Relaxed point defects in AlNSiC (Pmn21)

Each is one defect in a periodic cell, named by the atoms that it adds and removes. Nearby atoms may have rearranged, and its site needn't be the most stable one. Unless it was free, the lattice is the bulk crystal's, which may come from another functional.

N in place of one Al atom (Al15C16N17Si16, charge -1, atomic moments summing to 0.7 μB), loosely relaxed in r2SCAN+rVV10:
64
Lattice="-6.1677 5.341 5.0319 -6.1677 5.341 -5.0319 -6.1677 -5.341 5.0319" pbc="T T T"
Al -7.69 4.913 -2.458
C -9.256 2.253 -0.686
C -6.168 2.3 -0.693
C -3.121 2.31 -0.7
C -9.223 7.57 -0.678
N -10.851 4.738 -0.562
N -7.762 4.791 -0.525
Si -10.753 8.488 -0.065
Al -9.279 0.404 0.018
Al -6.141 0.453 0.024
Al -3.015 0.508 0.043
Si -10.822 2.984 -0.018
Si -7.721 3.087 -0.03
Si -4.625 3.124 -0.024
Al -9.281 5.735 0.026
Al -12.331 5.775 0.041
C -13.864 3.049 1.836
C -10.801 3.023 1.834
C -7.7 3.03 1.83
C -4.612 3.032 1.83
C -13.861 8.428 1.822
C -10.78 8.395 1.814
N -9.259 5.834 1.938
N -9.23 0.502 1.964
N -6.151 0.492 1.954
N -3.077 0.483 1.958
N -12.323 5.845 1.964
Al -7.655 4.916 2.402
Al -7.696 -0.455 2.536
Al -4.622 -0.465 2.546
Al -10.775 -0.448 2.545
N -12.311 0.504 2.471
Si -9.239 2.229 2.484
Si -6.149 2.226 2.478
Si -3.07 2.218 2.494
Si -12.316 7.592 2.472
Si -9.262 7.571 2.471
Si -12.331 2.22 2.551
Al -13.874 4.896 2.563
Al -10.78 4.884 2.554
C -6.317 -3.326 4.299
C -6.134 2.282 4.343
N -7.6 5.016 4.319
C -12.307 2.398 4.401
C -9.198 2.364 4.354
N -16.815 4.758 4.384
N -10.707 -0.515 4.491
N -7.683 -0.514 4.464
N -13.847 4.85 4.484
N -10.734 4.873 4.485
Al -12.311 0.453 4.825
N -6.942 -4.479 4.97
Si -7.767 -2.24 5.009
Si -13.868 3.119 5.009
Si -10.767 3.152 5.025
Si -7.618 3.175 4.996
Al -9.217 0.471 5.06
N -12.295 0.476 6.838
C -13.879 3.042 6.872
C -10.789 3.04 6.893
N -9.217 0.519 6.966
Si -12.345 2.143 7.424
Si -9.234 2.228 7.511
Al -10.782 -0.445 7.581

N in place of one Al atom (Al15C16N17Si16, charge -3, atomic moments summing to 0.6 μB), loosely relaxed in r2SCAN+rVV10:
64
Lattice="-6.1677 5.341 5.0319 -6.1677 5.341 -5.0319 -6.1677 -5.341 5.0319" pbc="T T T"
Al -7.729 4.855 -2.482
C -9.24 2.277 -0.719
C -6.183 2.283 -0.707
C -3.13 2.268 -0.713
C -9.222 7.567 -0.692
N -10.806 4.821 -0.565
N -7.787 4.774 -0.535
Si -10.782 8.457 -0.091
Al -9.402 0.446 -0.002
Al -6.192 0.442 0.022
Al -3.029 0.423 0.008
Si -10.737 3.061 0.019
Si -7.721 3.085 -0.031
Si -4.642 3.081 -0.033
Al -12.345 5.763 0.022
Al -9.257 5.758 0.04
N -11.863 1.631 0.353
C -7.688 3.019 1.827
C -4.627 3.003 1.816
C -13.904 3.054 1.784
C -13.881 8.374 1.804
C -10.791 8.372 1.797
N -9.279 0.504 1.934
N -6.173 0.479 1.947
N -3.084 0.478 1.941
C -10.703 3.151 1.881
N -9.245 5.855 1.943
N -12.342 5.829 1.954
Si -12.291 2.154 2.256
Al -10.793 -0.481 2.541
Al -4.628 -0.469 2.539
Al -7.732 -0.438 2.511
Si -9.242 2.238 2.498
Si -6.161 2.21 2.482
Si -3.072 2.206 2.477
Si -12.341 7.573 2.454
Si -9.254 7.566 2.458
N -12.348 0.433 2.568
Al -13.897 4.876 2.563
Al -10.77 4.934 2.588
Al -7.672 4.899 2.555
C -6.272 -2.98 4.318
C -6.17 2.254 4.339
C -12.335 2.407 4.296
N -16.823 4.694 4.325
N -7.738 -0.477 4.436
C -9.266 2.257 4.351
N -7.838 4.757 4.385
N -10.732 -0.565 4.492
N -13.905 4.866 4.482
N -10.804 4.88 4.495
Al -12.346 0.465 4.713
Si -7.817 -2.195 4.966
Si -13.866 3.118 4.973
Si -10.808 3.125 4.968
Si -7.712 3.143 4.959
Al -9.27 0.446 5.063
C -10.785 3.043 6.844
N -12.331 0.492 6.888
C -13.874 3.054 6.863
N -9.246 0.496 6.963
Si -12.323 2.177 7.46
Si -9.248 2.218 7.488
Al -10.822 -0.464 7.553

N in place of one Si atom (Al16C16N17Si15, charge +1), loosely relaxed in r2SCAN+rVV10:
64
Lattice="-6.1677 5.341 5.0319 -6.1677 5.341 -5.0319 -6.1677 -5.341 5.0319" pbc="T T T"
Al -7.689 4.873 -2.508
Si -9.214 7.535 -2.5
C -6.176 2.307 -0.667
C -9.262 7.617 -0.665
C -9.297 2.308 -0.645
C -3.057 2.308 -0.644
N -7.731 4.847 -0.57
N -10.817 4.824 -0.529
Al -9.297 0.454 0.041
Al -3.058 0.454 0.041
Si -10.878 3.096 -0.026
Si -7.731 3.122 -0.026
Si -4.623 3.123 -0.024
Al -12.345 5.805 0.042
Al -9.26 5.772 0.038
Si -10.804 8.454 -0.02
Al -12.345 0.398 0.092
Al -6.177 0.471 0.058
C -7.768 3.047 1.839
C -4.587 3.046 1.841
C -13.919 8.358 1.844
C -10.772 8.356 1.845
N -12.345 0.285 1.905
C -13.629 3.021 1.948
C -11.063 3.02 1.946
N -9.279 0.501 1.965
N -6.178 0.502 1.978
N -3.075 0.5 1.965
N -9.257 5.822 1.965
N -12.345 5.863 1.966
Al -10.833 -0.468 2.523
Si -9.307 2.195 2.532
Si -6.178 2.235 2.5
Al -7.707 4.895 2.533
Si -12.347 7.602 2.494
Si -9.239 7.567 2.491
Al -7.724 -0.447 2.555
Al -4.631 -0.447 2.554
N -12.341 2.705 2.609
Al -13.876 4.979 2.584
Al -10.814 4.98 2.584
C -12.345 2.452 4.074
C -6.177 -3.1 4.327
C -9.258 2.277 4.366
C -6.176 2.296 4.36
N -16.966 4.826 4.448
N -7.724 4.827 4.448
N -10.791 -0.494 4.462
N -7.706 -0.518 4.504
N -13.896 4.876 4.482
N -10.793 4.875 4.481
Al -12.345 0.461 4.933
Si -7.644 -2.245 5.01
Si -13.925 3.147 4.965
Si -10.765 3.145 4.964
Si -7.717 3.114 5.011
Al -9.262 0.432 5.071
C -13.868 3.044 6.829
C -10.821 3.044 6.828
N -12.345 0.518 6.9
N -9.266 0.48 6.997
Si -12.344 2.213 7.488
Si -9.283 2.225 7.521
Al -10.816 -0.446 7.565

N in place of one Si atom (Al16C16N17Si15, charge -1), loosely relaxed in r2SCAN+rVV10:
64
Lattice="-6.1677 5.341 5.0319 -6.1677 5.341 -5.0319 -6.1677 -5.341 5.0319" pbc="T T T"
Al -7.683 4.864 -2.519
Si -9.16 7.533 -2.535
C -9.284 2.296 -0.658
C -6.167 2.299 -0.683
C -3.049 2.297 -0.658
C -9.237 7.613 -0.679
N -10.806 4.819 -0.55
N -7.726 4.827 -0.577
Al -9.279 0.444 0.034
Al -3.055 0.445 0.033
Al -6.168 0.455 0.034
Si -10.855 3.08 0.008
Si -7.724 3.111 -0.035
Si -4.61 3.112 -0.036
Al -12.335 5.787 0.032
Al -9.251 5.768 0.032
Si -10.784 8.442 -0.037
Al -12.335 0.405 0.105
C -7.758 3.03 1.83
C -4.578 3.029 1.829
C -13.908 8.345 1.828
C -10.762 8.346 1.828
N -12.335 0.25 1.907
C -13.705 3.04 1.915
C -10.963 3.043 1.912
N -12.335 5.863 1.946
N -9.254 0.471 1.959
N -6.167 0.491 1.96
N -3.08 0.471 1.958
N -9.252 5.826 1.959
Al -10.819 -0.476 2.513
Al -7.712 -0.463 2.549
Al -4.623 -0.464 2.547
Si -9.342 2.192 2.5
Si -6.168 2.224 2.48
Al -7.704 4.886 2.517
Si -12.335 7.581 2.473
Si -9.232 7.554 2.482
Al -13.843 4.9 2.563
Al -10.826 4.902 2.563
N -12.334 2.967 2.681
C -12.336 2.452 4.128
C -6.167 -3.104 4.329
C -6.166 2.283 4.343
C -9.264 2.272 4.355
N -16.956 4.82 4.439
N -7.714 4.819 4.439
N -10.777 -0.513 4.455
N -7.696 -0.524 4.483
N -13.893 4.875 4.481
N -10.777 4.877 4.481
Al -12.335 0.495 4.877
Si -7.646 -2.263 5.043
Si -13.879 3.145 4.974
Si -10.792 3.145 4.971
Si -7.716 3.1 4.995
Al -9.25 0.427 5.064
C -13.857 3.034 6.84
C -10.812 3.033 6.837
N -12.334 0.5 6.899
N -9.249 0.484 6.991
Al -10.797 -0.455 7.549
Si -12.334 2.201 7.493
Si -9.27 2.212 7.514

N in place of one Si atom (Al16C16N17Si15, charge -3), loosely relaxed in r2SCAN+rVV10:
64
Lattice="-6.1677 5.341 5.0319 -6.1677 5.341 -5.0319 -6.1677 -5.341 5.0319" pbc="T T T"
Al -7.708 4.88 -2.513
Si -9.239 7.539 -2.519
C -9.228 2.267 -0.754
C -6.154 2.291 -0.691
C -9.263 7.61 -0.651
C -3.056 2.304 -0.631
N -10.828 4.849 -0.63
N -7.749 4.827 -0.564
Al -6.194 0.45 0.045
Al -3.086 0.438 0.015
Si -10.729 3.116 -0.04
Si -7.717 3.1 -0.031
Si -4.617 3.115 -0.022
Al -12.344 5.77 0.031
Si -10.798 8.447 -0.018
Al -12.349 0.451 0.122
Al -9.313 0.482 0.058
Al -9.299 5.736 0.087
C -10.423 3.22 1.657
C -7.619 3.013 1.831
C -4.604 3.031 1.84
C -13.901 8.361 1.812
C -10.776 8.378 1.848
N -12.36 0.277 1.923
N -3.112 0.466 1.945
C -13.864 2.991 1.941
N -12.375 5.86 1.941
N -9.252 0.492 1.979
N -6.17 0.479 1.961
N -9.282 5.866 2.003
Al -4.637 -0.483 2.513
Al -10.834 -0.427 2.53
Si -6.125 2.21 2.487
Si -9.224 2.25 2.452
Al -7.745 4.877 2.504
Si -12.339 7.575 2.467
Si -9.254 7.565 2.518
Al -7.722 -0.457 2.565
Al -10.958 4.748 2.559
Al -13.841 4.824 2.648
N -12.748 3.213 2.938
C -12.436 2.455 4.222
C -6.126 -3.074 4.338
C -9.248 2.277 4.334
C -6.166 2.277 4.353
N -7.721 4.832 4.438
N -10.798 -0.499 4.473
N -7.702 -0.534 4.494
N -16.979 4.831 4.453
N -10.814 4.851 4.481
N -13.951 4.903 4.576
Al -12.372 0.524 4.893
Si -10.823 3.104 4.942
Si -7.716 3.11 4.986
Si -13.916 3.155 5.045
Si -7.634 -2.281 5.092
Al -9.246 0.424 5.067
C -10.811 3.007 6.815
N -12.359 0.509 6.907
C -13.892 3.055 6.903
N -9.251 0.463 6.984
Si -12.347 2.21 7.509
Si -9.248 2.185 7.475
Al -10.812 -0.451 7.553

N in place of one Si atom (Al16C16N17Si15, charge +2, atomic moments summing to 0.6 μB), loosely relaxed in r2SCAN+rVV10:
64
Lattice="-6.1677 5.341 5.0319 -6.1677 5.341 -5.0319 -6.1677 -5.341 5.0319" pbc="T T T"
Al -7.756 4.864 -2.465
Si -9.222 7.544 -2.494
C -6.177 2.307 -0.666
C -9.264 7.618 -0.664
C -9.296 2.312 -0.643
C -3.058 2.311 -0.644
N -7.731 4.855 -0.558
N -10.818 4.826 -0.53
Al -9.288 0.454 0.035
Al -3.066 0.454 0.035
Si -10.877 3.103 -0.028
Si -7.731 3.119 -0.02
Si -4.623 3.119 -0.02
Al -12.345 5.807 0.039
Al -9.271 5.779 0.046
Si -10.807 8.451 -0.032
Al -6.178 0.467 0.056
C -7.769 3.052 1.839
C -4.585 3.052 1.839
C -13.902 8.367 1.838
C -10.787 8.367 1.838
N -12.345 0.173 1.868
C -13.623 3.002 1.942
C -11.068 3 1.942
N -9.277 0.508 1.963
N -6.177 0.509 1.973
N -3.078 0.508 1.962
N -9.265 5.833 1.967
N -12.345 5.855 1.964
Si -9.299 2.203 2.538
Si -6.177 2.237 2.496
Al -7.714 4.899 2.529
Si -12.345 7.594 2.5
Si -9.235 7.575 2.495
Al -10.767 -0.478 2.567
Al -7.714 -0.442 2.554
Al -4.641 -0.441 2.554
N -12.344 2.736 2.615
Al -13.877 4.982 2.584
Al -10.813 4.983 2.584
C -12.345 2.446 4.063
C -6.177 -3.097 4.33
C -9.257 2.277 4.369
C -6.177 2.298 4.355
N -16.961 4.825 4.446
N -7.729 4.825 4.445
N -10.791 -0.486 4.474
N -7.704 -0.515 4.502
N -13.894 4.867 4.476
N -10.796 4.866 4.476
Al -6.178 -4.948 5.04
Si -7.645 -2.239 5.004
Al -12.345 0.454 4.972
Si -13.929 3.144 4.969
Si -10.76 3.143 4.969
Si -7.715 3.11 5
Al -9.251 0.438 5.078
C -13.869 3.048 6.832
C -10.82 3.048 6.832
N -12.345 0.522 6.914
N -9.257 0.493 6.999
Si -12.345 2.22 7.488
Si -9.286 2.234 7.528
Al -10.808 -0.442 7.561

N in place of one Si atom (Al16C16N17Si15, charge -2, atomic moments summing to 0.6 μB), loosely relaxed in r2SCAN+rVV10:
64
Lattice="-6.1677 5.341 5.0319 -6.1677 5.341 -5.0319 -6.1677 -5.341 5.0319" pbc="T T T"
Al -7.703 4.877 -2.514
Si -9.229 7.532 -2.512
C -9.244 2.281 -0.723
C -6.159 2.291 -0.69
C -3.057 2.302 -0.634
N -10.817 4.842 -0.603
N -7.746 4.829 -0.566
C -9.272 7.613 -0.65
Al -6.188 0.447 0.04
Al -3.081 0.44 0.028
Al -9.301 0.467 0.045
Si -10.767 3.106 -0.033
Si -7.712 3.104 -0.038
Si -4.619 3.116 -0.025
Al -12.341 5.78 0.03
Si -10.808 8.451 -0.019
Al -12.347 0.437 0.122
Al -9.284 5.759 0.063
C -10.566 3.151 1.729
C -7.662 3.028 1.827
C -4.598 3.032 1.839
C -13.907 8.358 1.817
C -10.775 8.369 1.846
N -12.354 0.271 1.923
N -12.355 5.863 1.939
N -9.248 0.485 1.969
N -6.174 0.486 1.962
N -3.108 0.468 1.955
C -13.84 3.005 1.953
N -9.276 5.845 1.988
Al -4.637 -0.476 2.526
Al -10.83 -0.439 2.526
Si -9.244 2.227 2.468
Si -6.144 2.221 2.484
Al -7.723 4.887 2.515
Si -12.341 7.58 2.468
Si -9.255 7.556 2.514
Al -7.72 -0.458 2.565
Al -10.889 4.818 2.552
Al -13.828 4.853 2.611
N -12.638 3.141 2.856
C -12.437 2.463 4.201
C -9.268 2.277 4.341
C -6.177 2.283 4.35
C -6.145 -3.076 4.352
N -7.723 4.832 4.442
N -10.795 -0.499 4.47
N -7.704 -0.526 4.496
N -16.976 4.831 4.451
N -13.934 4.881 4.534
N -10.804 4.86 4.478
Al -12.367 0.513 4.889
Si -10.828 3.124 4.953
Si -7.726 3.109 4.99
Si -13.933 3.153 5.05
Si -7.648 -2.265 5.083
Al -9.251 0.429 5.071
C -10.817 3.016 6.827
N -12.349 0.512 6.91
C -13.888 3.046 6.896
N -9.245 0.471 6.99
Si -12.345 2.209 7.515
Si -9.255 2.196 7.489
Al -10.804 -0.45 7.555

C in place of one Al atom (Al15C17N16Si16, charge +1), loosely relaxed in r2SCAN+rVV10:
64
Lattice="-6.1677 5.341 5.0319 -6.1677 5.341 -5.0319 -6.1677 -5.341 5.0319" pbc="T T T"
Al -7.706 4.908 -2.559
C -9.231 2.288 -0.69
C -6.165 2.294 -0.674
C -3.1 2.287 -0.69
C -9.293 7.683 -0.673
N -10.822 4.775 -0.563
N -7.704 4.863 -0.618
Al -6.166 0.449 0.03
C -12.334 0.456 0.02
Al -9.289 0.475 0.05
Si -10.773 3.044 -0.019
Si -7.701 3.13 -0.044
Si -4.629 3.13 -0.043
Al -12.333 5.76 0.042
Al -9.268 5.779 0.015
Si -10.858 8.473 -0.003
Al -3.044 0.475 0.05
N -12.334 0.506 1.635
C -13.888 3.05 1.833
C -10.778 3.05 1.832
C -7.702 3.082 1.837
C -4.629 3.083 1.838
C -13.87 8.393 1.841
C -10.797 8.392 1.841
N -9.239 0.514 1.966
N -6.166 0.507 1.953
N -3.093 0.514 1.967
N -12.334 5.839 1.971
N -9.238 5.835 1.961
Si -12.333 2.242 2.403
Al -7.697 -0.456 2.539
Al -4.635 -0.455 2.54
Al -10.794 -0.433 2.473
Si -6.166 2.237 2.475
Si -9.23 2.251 2.488
Si -3.102 2.251 2.489
Si -12.334 7.571 2.5
Si -9.251 7.568 2.48
Al -13.885 4.895 2.552
Al -10.783 4.894 2.552
Al -7.668 4.924 2.556
C -12.333 2.267 4.291
C -6.167 2.269 4.346
C -6.168 -3.352 4.441
N -10.795 -0.478 4.414
C -9.205 2.342 4.358
N -7.678 -0.564 4.468
N -13.91 4.838 4.484
N -10.757 4.838 4.484
N -17.206 4.996 4.562
N -7.461 4.998 4.561
Si -7.728 -2.295 5.014
Al -12.334 0.443 5.031
Al -9.232 0.438 5.047
Si -13.876 3.103 4.998
Si -10.79 3.102 4.998
Si -7.642 3.134 5.029
N -12.334 0.489 6.931
C -13.855 3.029 6.883
C -10.812 3.031 6.882
N -9.262 0.495 6.993
Si -12.333 2.161 7.524
Si -9.248 2.228 7.512
Al -10.833 -0.416 7.588

Al in place of one N atom (Al17C16N15Si16, charge +2), loosely relaxed in r2SCAN+rVV10:
64
Lattice="-6.1677 5.341 5.0319 -6.1677 5.341 -5.0319 -6.1677 -5.341 5.0319" pbc="T T T"
Si -9.259 7.506 -2.505
Al -7.793 4.786 -2.443
C -9.239 2.263 -0.67
C -6.161 2.261 -0.695
C -3.086 2.273 -0.676
C -9.233 7.623 -0.655
N -10.806 4.824 -0.561
N -7.706 4.817 -0.52
Al -9.273 0.431 0.041
Si -10.731 3.129 -0.016
Si -7.691 3.051 -0.026
Si -4.632 3.062 -0.032
Al -12.328 5.788 0.033
Al -9.275 5.787 0.023
Si -10.793 8.434 -0.033
Al -6.168 0.427 0.054
Al -3.059 0.429 0.053
Al -12.669 1.302 1.32
C -13.849 2.919 1.814
C -7.693 2.977 1.816
C -4.601 2.977 1.819
C -10.669 3.149 1.837
C -13.88 8.357 1.82
C -10.805 8.422 1.834
N -12.323 5.867 1.938
N -9.284 5.893 1.927
N -9.299 0.495 1.971
N -6.182 0.48 1.969
N -3.111 0.452 1.996
Al -7.865 4.799 2.422
Si -9.237 2.213 2.509
Si -6.155 2.203 2.49
Si -15.394 7.525 2.508
Si -12.333 7.576 2.473
Si -9.265 7.592 2.498
Al -4.662 -0.47 2.567
Al -10.803 -0.449 2.598
Al -7.728 -0.433 2.556
Al -13.798 4.882 2.586
Al -10.791 4.965 2.585
Si -12.232 2.851 2.836
C -6.161 2.282 4.347
N -7.8 4.754 4.333
C -6.15 -3.099 4.442
C -9.265 2.261 4.373
N -16.904 4.784 4.379
N -10.808 -0.516 4.524
N -7.699 -0.514 4.479
N -13.894 4.831 4.512
N -10.776 4.836 4.525
C -12.323 2.318 4.558
Si -7.752 -2.214 4.968
Si -7.715 3.075 4.983
Al -12.341 0.427 5.096
Al -9.235 0.435 5.066
Si -13.899 3.134 5.089
Si -10.748 3.128 5.101
C -10.766 3.017 6.942
C -13.883 3.057 6.936
N -9.181 0.459 6.98
N -12.338 0.445 7.158
Al -10.654 -0.549 7.482
Si -12.33 2.262 7.521
Al -12.351 0.265 9.197

Al in place of one N atom (Al17C16N15Si16, charge +4), loosely relaxed in r2SCAN+rVV10:
64
Lattice="-6.1677 5.341 5.0319 -6.1677 5.341 -5.0319 -6.1677 -5.341 5.0319" pbc="T T T"
Si -9.257 7.522 -2.502
Al -7.747 4.814 -2.423
C -9.255 2.266 -0.659
C -6.169 2.262 -0.683
C -3.082 2.266 -0.659
C -9.245 7.618 -0.656
N -10.802 4.83 -0.547
N -7.699 4.82 -0.511
Si -10.751 3.143 -0.066
Al -9.264 0.424 0.035
Al -3.073 0.424 0.036
Si -7.701 3.055 -0.021
Si -4.636 3.054 -0.021
Al -12.337 5.792 0.038
Al -9.262 5.787 0.022
Si -10.803 8.427 -0.031
Al -6.169 0.438 0.063
Al -12.328 1.385 1.221
C -7.731 2.975 1.825
C -4.607 2.975 1.825
C -13.874 8.375 1.836
C -10.799 8.375 1.835
C -13.825 2.983 1.854
C -10.849 2.982 1.853
N -9.286 5.841 1.931
N -9.3 0.48 1.968
N -6.169 0.483 1.977
N -3.037 0.48 1.969
N -12.337 5.833 1.96
Al -7.853 4.789 2.436
Si -9.248 2.181 2.53
Si -6.169 2.204 2.5
Si -15.408 7.564 2.511
Si -12.336 7.568 2.491
Si -9.264 7.563 2.511
Al -10.758 -0.528 2.61
Al -7.714 -0.436 2.562
Al -4.623 -0.435 2.561
Al -13.882 4.978 2.573
Al -10.792 4.977 2.573
Si -12.338 2.832 2.902
C -6.168 -3.105 4.41
C -9.26 2.277 4.376
C -6.168 2.281 4.355
N -16.907 4.788 4.384
N -7.769 4.786 4.383
N -10.805 -0.521 4.522
N -7.703 -0.513 4.485
N -13.876 4.817 4.49
N -10.797 4.818 4.49
C -12.337 2.307 4.557
Si -7.753 -2.199 4.968
Si -7.702 3.085 5.001
Al -12.336 0.401 5.102
Al -9.242 0.445 5.054
Si -13.94 3.124 5.099
Si -10.733 3.124 5.098
C -13.899 3.05 6.935
C -10.773 3.051 6.934
N -9.219 0.501 6.964
N -12.337 0.451 7.137
Al -10.653 -0.551 7.468
Si -12.336 2.273 7.489
Al -12.338 0.262 9.123

Al in place of one N atom (Al17C16N15Si16, charge -2), loosely relaxed in r2SCAN+rVV10:
64
Lattice="-6.1677 5.341 5.0319 -6.1677 5.341 -5.0319 -6.1677 -5.341 5.0319" pbc="T T T"
Al -7.952 4.762 -2.386
C -9.278 2.274 -0.657
C -6.168 2.299 -0.678
C -3.059 2.275 -0.657
C -9.22 7.611 -0.672
N -10.8 4.879 -0.545
N -7.803 4.775 -0.447
Al -6.169 0.451 0.049
Si -10.795 3.149 -0.001
Si -7.724 3.068 0.014
Si -4.614 3.068 0.014
Si -10.768 8.447 -0.042
Al -9.302 0.428 0.062
Al -3.036 0.428 0.062
Al -12.336 5.798 0.069
Al -9.263 5.801 0.072
Al -12.337 0.469 1.744
C -7.697 2.984 1.846
C -4.639 2.984 1.847
C -13.957 3.191 1.848
C -10.716 3.19 1.847
C -13.929 8.314 1.829
C -10.743 8.314 1.829
N -9.136 0.495 1.972
N -6.169 0.49 1.969
N -3.201 0.495 1.972
N -12.336 5.86 1.988
N -9.234 5.864 1.959
Al -7.743 4.842 2.44
Si -9.263 2.22 2.501
Si -6.169 2.205 2.51
Si -3.073 2.22 2.501
Si -12.337 2.491 2.55
Si -9.219 7.548 2.506
Si -12.336 7.608 2.488
Al -10.553 -0.579 2.645
Al -7.659 -0.447 2.576
Al -4.679 -0.447 2.576
Al -13.911 4.963 2.59
Al -10.762 4.962 2.59
Al -12.336 0.422 4.202
C -6.168 -2.908 4.328
N -16.847 4.748 4.328
N -7.826 4.748 4.327
C -9.284 2.271 4.36
C -6.168 2.287 4.374
C -12.336 2.407 4.426
N -7.705 -0.462 4.487
N -13.887 4.871 4.502
N -10.786 4.871 4.502
N -10.703 -0.566 4.585
Si -7.71 -2.191 5.031
Si -13.885 3.138 5.036
Si -10.788 3.138 5.036
Si -7.736 3.106 4.989
Al -9.242 0.461 5.103
C -13.887 3.067 6.884
C -10.784 3.066 6.884
N -9.271 0.523 6.99
N -12.337 0.5 7.369
Al -10.762 -0.499 7.472
Si -9.285 2.207 7.537
Si -12.336 2.272 7.524
Al -12.336 0.408 9.463

Al in place of one N atom (Al17C16N15Si16, charge -4), loosely relaxed in r2SCAN+rVV10:
64
Lattice="-6.1677 5.341 5.0319 -6.1677 5.341 -5.0319 -6.1677 -5.341 5.0319" pbc="T T T"
Al -7.387 4.681 -2.32
C -3.14 2.282 -0.761
C -9.279 2.263 -0.683
C -6.197 2.274 -0.705
C -9.25 7.648 -0.68
N -10.796 4.85 -0.561
N -7.771 4.75 -0.417
Si -4.646 3.092 -0.055
Al -9.322 0.426 0.036
Al -6.141 0.437 0.02
Al -2.908 0.472 0.028
Si -7.752 3.036 0.023
Si -10.813 3.094 -0.004
Al -12.334 5.753 0.034
Al -9.26 5.785 0.015
Si -10.801 8.46 -0.048
Al -12.308 0.397 0.066
Al -13.614 1.441 1.729
C -14.272 3.261 1.708
C -4.807 3.065 1.801
C -10.673 3.177 1.827
C -13.898 8.313 1.809
C -10.792 8.389 1.804
N -9.17 0.466 1.919
N -6.164 0.47 1.935
C -7.739 2.966 1.852
N -9.233 5.869 1.923
N -3.179 0.637 1.988
N -12.327 5.826 1.961
Al -7.698 4.856 2.439
Si -9.268 7.588 2.444
Al -7.702 -0.459 2.52
Al -10.958 -0.284 2.467
Si -9.282 2.167 2.503
Si -6.231 2.185 2.487
Si -3.309 2.367 2.51
Al -13.915 4.916 2.541
Si -12.321 7.57 2.46
Al -4.604 -0.407 2.568
Al -10.747 4.924 2.571
Si -11.754 1.921 2.745
C -6.177 -2.997 4.306
C -6.155 2.237 4.346
N -7.685 4.722 4.304
N -16.925 4.771 4.318
N -7.696 -0.479 4.421
C -9.247 2.27 4.371
N -10.739 -0.557 4.528
C -12.271 2.413 4.484
N -13.881 4.879 4.453
N -10.712 4.887 4.499
Si -7.797 -2.226 4.946
Al -12.317 0.453 4.907
Si -13.858 3.149 4.974
Si -7.697 3.088 4.965
Al -9.249 0.421 5.054
Si -10.739 3.167 5.066
C -13.888 3.06 6.843
N -12.347 0.532 6.911
C -10.759 3.105 6.909
N -9.287 0.547 6.973
Al -10.83 -0.432 7.479
Si -9.262 2.235 7.527
Si -12.338 2.25 7.489

Al in place of one N atom (Al17C16N15Si16, charge +3, atomic moments summing to 0.5 μB), loosely relaxed in r2SCAN+rVV10:
64
Lattice="-6.1677 5.341 5.0319 -6.1677 5.341 -5.0319 -6.1677 -5.341 5.0319" pbc="T T T"
Si -9.25 7.515 -2.514
Al -7.733 4.828 -2.436
C -9.248 2.261 -0.669
C -6.169 2.256 -0.693
C -3.089 2.261 -0.67
C -9.242 7.608 -0.661
N -10.801 4.821 -0.556
N -7.7 4.815 -0.516
Si -10.743 3.131 -0.059
Al -9.271 0.423 0.043
Al -3.066 0.423 0.043
Si -7.7 3.053 -0.027
Si -4.637 3.053 -0.028
Al -12.336 5.793 0.02
Al -9.265 5.777 0.023
Si -10.796 8.423 -0.039
Al -6.169 0.426 0.055
Al -12.336 1.495 1.319
C -13.846 2.958 1.827
C -10.826 2.957 1.829
C -7.729 2.974 1.821
C -4.608 2.974 1.82
C -13.875 8.384 1.829
C -10.797 8.384 1.828
N -9.3 5.83 1.936
N -12.336 5.875 1.921
N -9.29 0.467 1.973
N -6.169 0.475 1.972
N -3.048 0.467 1.972
Al -7.849 4.791 2.447
Si -9.254 2.174 2.519
Si -6.168 2.201 2.491
Si -15.401 7.554 2.505
Si -12.336 7.578 2.474
Si -9.271 7.554 2.504
Al -10.772 -0.513 2.597
Al -7.714 -0.45 2.555
Al -4.624 -0.45 2.556
Al -13.845 4.955 2.576
Al -10.828 4.956 2.577
Si -12.337 3.047 2.941
C -6.168 2.284 4.344
C -6.168 -3.099 4.417
C -9.263 2.268 4.372
N -16.902 4.781 4.382
N -7.771 4.78 4.382
N -10.805 -0.526 4.516
N -7.703 -0.519 4.476
C -12.336 2.292 4.544
N -13.895 4.82 4.513
N -10.778 4.819 4.514
Si -7.761 -2.21 4.971
Si -7.708 3.081 4.994
Al -12.337 0.406 5.097
Al -9.24 0.436 5.056
Si -13.93 3.114 5.099
Si -10.743 3.114 5.101
C -13.897 3.033 6.936
C -10.777 3.032 6.938
N -9.205 0.49 6.968
N -12.336 0.44 7.151
Al -10.656 -0.55 7.478
Si -12.337 2.253 7.504
Al -12.337 0.274 9.195
